Relaxed structures: F-43m AgI(100) on C2/m CuNbO3(110)

2 cells of AgI(100) on 1 of CuNbO3(110), with [001] along [1-10]; the film is strained by +2.9% and −3.0% in the plane and +0.1% along its normal. The learned potential PET-MAD placed the film on the substrate, for up to three pairs of terminations. DFT then relaxed up to 6 Å on each side of the interface, with the rest of the substrate held and the rest of the film rigid, and the same atoms of each slab alone.

The interface (12 Ag, 16 Cu, 12 I, 16 Nb and 48 O atoms), relaxed in r2SCAN+rVV10:
104
Lattice="6.34 0 0 0.1782 6.6822 0 0 0 56" pbc="T T F"
O 5.029 2.11 6.731
O 1.868 6.198 7.801
O 4.343 4.659 7.988
O 0.819 3.576 8.099
Nb 5.327 2.837 8.246
Cu 2.504 1.007 8.404
Nb 2.397 4.598 8.446
Cu 5.104 6.234 8.71
O 3.296 2.572 8.958
O 5.754 1.14 9.294
O 2.518 4.735 10.321
O 5.162 3.301 10.565
Cu 3.436 6.253 10.872
O 1.467 2.174 11.005
Nb 3.247 2.834 11.049
Cu 5.875 4.878 11.124
Nb 6.096 1.383 11.283
O 4.009 1.133 11.508
O 0.35 6.369 11.707
O 3.314 3.71 12.681
O 5.967 2.222 13.076
O 2.766 6.279 13.956
O 5.272 4.775 14.349
Nb 3.24 4.61 14.419
Cu 3.376 1.073 14.625
O 1.5 3.758 14.712
Nb 6.135 3.011 14.755
Cu 5.967 6.359 15.043
O 4.085 2.654 15.22
O 0.253 1.257 15.613
O 3.404 4.825 16.441
O 5.912 3.428 16.834
Cu 4.208 6.406 17.012
O 2.157 2.324 17.342
Nb 3.862 3.071 17.3
Cu 0.28 5.009 17.429
Nb 0.417 1.472 17.636
O 4.725 1.307 17.705
O 1.069 6.485 18.098
O 4.03 3.86 18.979
O 0.342 2.372 19.373
O 3.481 6.429 20.254
O 5.987 4.925 20.647
Nb 3.955 4.76 20.717
Cu 4.092 1.224 20.923
O 2.216 3.908 21.01
Nb 0.51 3.161 21.052
Cu 0.342 6.509 21.34
O 4.8 2.804 21.518
O 0.969 1.407 21.911
O 4.119 4.975 22.739
O 0.287 3.578 23.132
Cu 4.924 6.556 23.309
O 2.872 2.474 23.64
Nb 4.577 3.221 23.598
Cu 0.996 5.159 23.727
Nb 1.133 1.622 23.933
O 5.44 1.457 24.003
O 1.784 6.635 24.396
O 4.745 4.01 25.276
O 1.058 2.522 25.671
O 4.193 6.527 26.657
O 0.348 5.067 26.929
Nb 4.607 4.829 27.066
Cu 4.802 1.346 27.231
Nb 1.133 3.331 27.34
O 2.887 4.039 27.361
Cu 1.047 6.635 27.596
O 5.516 2.923 27.775
O 1.734 1.495 28.14
O 4.876 5.086 29.083
O 1.017 3.688 29.466
Cu 5.707 6.648 29.662
O 3.55 2.575 29.979
Nb 5.303 3.366 30.042
Nb 1.878 1.663 30.058
Cu 1.724 5.27 30.072
O 6.243 1.576 30.268
O 2.373 0.053 30.74
O 5.335 3.931 31.688
Ag 3.37 5.237 32.726
I 1.93 2.913 32.918
I 5.335 0.258 33.008
Ag 5.997 4.381 34.099
Ag 3.191 0.874 34.682
I 4.816 2.863 36.1
I 1.608 6.025 36.088
Ag 0.078 1.221 37.76
Ag 3.337 4.562 37.76
I 1.71 2.893 39.343
I 4.97 6.234 39.343
Ag 3.248 1.221 41.019
Ag 0.167 4.562 41.019
I 4.88 2.893 42.601
I 1.799 6.234 42.601
Ag 0.078 1.221 44.277
Ag 3.337 4.562 44.277
I 1.661 2.923 45.873
I 4.921 6.295 45.881
Ag 0.13 4.686 47.62
Ag 2.978 1.2 47.684
Ag 0.115 0.867 48.495
I 4.808 2.897 49.087
I 2.16 5.785 49.269

The strained slab of F-43m AgI(100) alone (12 Ag and 12 I atoms), relaxed in r2SCAN+rVV10:
24
Lattice="6.34 0 0 0.1782 6.6822 0 0 0 30.24" pbc="T T F"
I 5.384 6.663 6.83
I 1.704 2.925 7.001
Ag 3.487 4.878 7.478
Ag 3.207 1.035 8.53
Ag 6.258 4.565 8.517
I 4.812 2.843 10.211
I 1.742 6.168 10.212
Ag 0.082 1.221 11.901
Ag 3.341 4.562 11.901
I 1.714 2.893 13.483
I 4.973 6.234 13.483
Ag 3.251 1.221 15.159
Ag 0.171 4.562 15.159
I 4.884 2.893 16.742
I 1.803 6.234 16.742
Ag 0.082 1.221 18.418
Ag 3.341 4.562 18.418
I 1.664 2.923 20.014
I 4.924 6.296 20.022
Ag 2.982 1.2 21.825
Ag 0.133 4.686 21.761
Ag 0.119 0.867 22.635
I 4.811 2.897 23.228
I 2.163 5.786 23.41

The interface (12 Ag, 16 Cu, 12 I, 16 Nb and 48 O atoms), relaxed in r2SCAN+rVV10:
104
Lattice="6.34 0 0 0.1782 6.6822 0 0 0 57.6" pbc="T T F"
O 2.152 4.808 7.028
O 4.489 3.447 7.463
Cu 2.86 6.419 7.457
Cu 5.193 5.119 7.566
O 0.738 2.466 7.681
O 5.731 0.064 7.811
O 3.358 1.391 7.872
Nb 2.476 3.261 7.919
Nb 5.354 1.785 8.205
O 2.53 3.653 9.719
O 5.346 2.052 10.078
O 1.981 6.176 11.036
O 4.552 4.629 11.378
Nb 2.528 4.519 11.471
Cu 2.633 0.952 11.683
Nb 5.434 2.862 11.808
O 0.779 3.616 11.758
Cu 5.243 6.211 12.085
O 3.383 2.518 12.245
O 5.878 1.107 12.652
O 2.688 4.675 13.48
O 5.197 3.278 13.873
Cu 3.493 6.256 14.051
Nb 3.146 2.921 14.339
O 1.441 2.174 14.381
Cu 5.905 4.859 14.468
O 4.01 1.157 14.744
Nb 6.042 1.322 14.675
O 0.354 6.335 15.137
O 3.314 3.71 16.018
O 5.967 2.222 16.412
O 2.766 6.279 17.293
O 5.272 4.775 17.686
Nb 3.24 4.61 17.756
Cu 3.376 1.073 17.962
O 1.5 3.758 18.049
Nb 6.135 3.011 18.091
Cu 5.967 6.359 18.38
O 4.085 2.654 18.557
O 0.253 1.257 18.95
O 3.404 4.825 19.778
O 5.912 3.428 20.171
Cu 4.208 6.406 20.348
Nb 3.862 3.071 20.637
O 2.157 2.324 20.679
Cu 0.28 5.009 20.766
O 4.725 1.307 21.042
Nb 0.417 1.472 20.972
O 1.069 6.485 21.435
O 4.03 3.86 22.315
O 0.342 2.372 22.71
O 3.481 6.429 23.591
O 5.987 4.925 23.984
Nb 3.955 4.76 24.053
Cu 4.092 1.224 24.26
O 2.216 3.908 24.346
Nb 0.51 3.161 24.389
Cu 0.342 6.509 24.677
O 4.8 2.804 24.855
O 0.969 1.407 25.248
O 4.119 4.975 26.076
O 0.283 3.57 26.485
Cu 4.937 6.553 26.626
Nb 4.567 3.215 26.92
O 2.866 2.483 26.973
Cu 1.019 5.145 27.035
O 5.43 1.454 27.334
Nb 1.129 1.604 27.29
O 1.829 6.611 27.669
O 4.687 4.069 28.608
O 1.097 2.393 29.055
Nb 4.683 4.309 30.498
O 0.33 4.715 30.721
Nb 1.195 2.836 30.869
O 2.954 3.582 30.948
O 4.283 6.011 30.959
Cu 0.998 6.341 31.211
Cu 4.81 0.976 31.255
O 5.533 2.671 31.278
O 1.544 1.241 31.72
Ag 2.749 6.351 33.278
I 1.45 4.034 34.01
I 4.823 0.937 34.227
Ag 2.985 2.43 35.753
Ag 6.314 5.687 35.789
I 1.42 0.734 37.371
I 4.654 4.077 37.379
Ag 6.226 2.425 39.05
Ag 3.145 5.766 39.05
I 4.599 0.755 40.632
I 1.518 4.096 40.632
Ag 3.056 2.425 42.308
Ag 6.315 5.766 42.308
I 1.429 0.755 43.891
I 4.688 4.096 43.891
Ag 6.226 2.425 45.567
Ag 3.145 5.766 45.567
I 4.55 0.817 47.171
I 1.469 4.127 47.163
Ag 6.278 5.889 48.91
Ag 2.786 2.404 48.974
Ag 6.263 2.071 49.784
I 4.616 4.1 50.377
I 1.79 0.307 50.559

The interface (12 Ag, 16 Cu, 12 I, 16 Nb and 48 O atoms), relaxed in r2SCAN+rVV10:
104
Lattice="6.34 0 0 0.1782 6.6822 0 0 0 60.48" pbc="T T F"
O 5.029 2.11 7.359
O 1.868 6.198 8.429
O 4.343 4.659 8.616
O 0.819 3.576 8.727
Nb 5.327 2.837 8.874
Cu 2.504 1.007 9.032
Nb 2.397 4.598 9.074
Cu 5.104 6.234 9.338
O 3.296 2.572 9.586
O 5.754 1.14 9.922
O 2.518 4.735 10.949
O 5.162 3.301 11.194
Cu 3.436 6.253 11.5
O 1.467 2.174 11.633
Nb 3.247 2.834 11.677
Cu 5.875 4.878 11.752
Nb 6.096 1.383 11.911
O 4.009 1.133 12.136
O 0.35 6.369 12.336
O 3.314 3.71 13.309
O 5.967 2.222 13.704
O 2.766 6.279 14.584
Nb 3.24 4.61 15.047
O 5.272 4.775 14.977
Cu 3.376 1.073 15.254
O 1.5 3.758 15.34
Nb 6.135 3.011 15.383
Cu 5.967 6.359 15.671
O 4.085 2.654 15.848
O 0.253 1.257 16.241
O 3.404 4.825 17.069
O 5.912 3.428 17.462
Cu 4.208 6.406 17.64
Nb 3.862 3.071 17.928
O 2.157 2.324 17.97
Cu 0.28 5.009 18.057
O 4.725 1.307 18.333
Nb 0.417 1.472 18.264
O 1.069 6.485 18.726
O 4.03 3.86 19.607
O 0.342 2.372 20.002
O 3.481 6.429 20.882
Nb 3.955 4.76 21.345
O 5.987 4.925 21.275
Cu 4.092 1.224 21.551
O 2.216 3.908 21.638
Nb 0.51 3.161 21.68
Cu 0.342 6.509 21.969
O 4.8 2.804 22.146
O 0.969 1.407 22.539
O 4.119 4.975 23.367
O 0.287 3.578 23.76
Cu 4.924 6.556 23.937
Nb 4.577 3.221 24.226
O 2.872 2.474 24.268
Cu 0.996 5.159 24.355
O 5.44 1.457 24.631
Nb 1.133 1.622 24.561
O 1.784 6.635 25.024
O 4.745 4.01 25.905
O 1.058 2.522 26.299
O 4.199 6.533 27.29
O 0.354 5.065 27.54
Nb 4.616 4.833 27.691
Cu 4.808 1.349 27.877
Nb 1.141 3.332 27.967
O 2.896 4.04 27.994
Cu 1.055 6.635 28.203
O 5.523 2.927 28.424
O 1.725 1.499 28.762
O 4.914 5.098 29.702
O 1.022 3.677 30.086
Cu 5.742 6.678 30.264
O 3.589 2.579 30.6
Cu 1.776 5.256 30.632
Nb 1.908 1.641 30.685
Nb 5.329 3.39 30.68
O 6.258 1.571 30.99
O 2.463 0.028 31.248
O 5.386 4.046 32.307
I 2.143 2.894 33.429
Ag 5.866 3.398 34.373
Ag 2.244 1.314 35.704
I 1.273 5.588 36.199
I 4.66 2.486 36.626
Ag 0.259 0.841 38.003
Ag 3.145 4.512 37.986
I 1.587 2.68 39.611
I 4.847 6.022 39.611
Ag 3.125 1.009 41.287
Ag 6.384 4.35 41.287
I 4.757 2.68 42.87
I 1.677 6.022 42.87
Ag 6.295 1.009 44.546
Ag 3.214 4.35 44.546
I 1.587 2.68 46.128
I 4.847 6.022 46.128
Ag 3.123 1.031 47.804
Ag 6.371 4.315 47.803
I 1.675 6.008 49.396
I 4.758 2.667 49.457
Ag 5.684 0.406 50.865
Ag 3.835 4.92 50.862
I 4.824 6.023 53.109

The strained slab of F-43m AgI(100) alone (12 Ag and 12 I atoms), relaxed in r2SCAN+rVV10:
24
Lattice="6.34 0 0 0.1782 6.6822 0 0 0 33.6" pbc="T T F"
I 1.195 2.337 6.646
Ag 2.761 1.797 8.765
Ag 0.76 3.956 8.765
I 1.807 6.108 10.11
I 4.867 2.753 10.222
Ag 6.335 0.935 11.877
Ag 3.202 4.365 11.864
I 1.596 2.677 13.455
I 4.855 6.018 13.455
Ag 3.134 1.006 15.131
Ag 6.393 4.347 15.131
I 4.766 2.677 16.714
I 1.685 6.018 16.714
Ag 6.304 1.006 18.39
Ag 3.223 4.347 18.39
I 1.596 2.677 19.972
I 4.855 6.018 19.972
Ag 3.132 1.028 21.648
Ag 6.379 4.312 21.647
I 1.683 6.005 23.24
I 4.766 2.664 23.301
Ag 5.693 0.403 24.709
Ag 3.844 4.917 24.706
I 4.833 6.02 26.953
